Relaxed crystal structures

BaCaAlO3Cl (P4/nmm), relaxed in r2SCAN:
{"group": "P4/nmm", "origin": 2, "cell": {"a": 3.818, "c": 14.537}, "sites": [["Ba", "2c", 0.25, 0.25, 0.099], ["Ca", "2c", 0.25, 0.25, 0.3438], ["Al", "2c", 0.25, 0.25, 0.7771], ["O", "2c", 0.25, 0.25, 0.9033], ["O", "4f", 0.75, 0.25, 0.2444], ["Cl", "2c", 0.25, 0.25, 0.5778]]}

CaAl2Se2S2 (Fddd), relaxed in r2SCAN:
{"group": "Fddd", "origin": 2, "cell": {"a": 12.336, "b": 20.401, "c": 20.963}, "sites": [["Ca", "8a", 0.125, 0.125, 0.125], ["Ca", "8b", 0.125, 0.125, 0.625], ["Ca", "16g", 0.125, 0.125, 0.3732], ["Al", "32h", 0.0871, 0.3064, 0.2499], ["Al", "32h", 0.1285, 0.2616, 0.7505], ["Se", "32h", 0.001, 0.0001, 0.9135], ["Se", "32h", 0.0012, 0.2504, 0.6643], ["S", "32h", 0.0036, 0.3449, 0.4989], ["S", "32h", 0.0149, 0.0791, 0.751]]}

Ca2AlO3I (P4/nmm), relaxed in r2SCAN:
{"group": "P4/nmm", "origin": 2, "cell": {"a": 3.736, "c": 16.29}, "sites": [["Ca", "2c", 0.25, 0.25, 0.0765], ["Ca", "2c", 0.25, 0.25, 0.2817], ["Al", "2c", 0.25, 0.25, 0.8291], ["O", "2c", 0.25, 0.25, 0.9387], ["O", "4f", 0.75, 0.25, 0.1908], ["I", "2c", 0.25, 0.25, 0.6106]]}
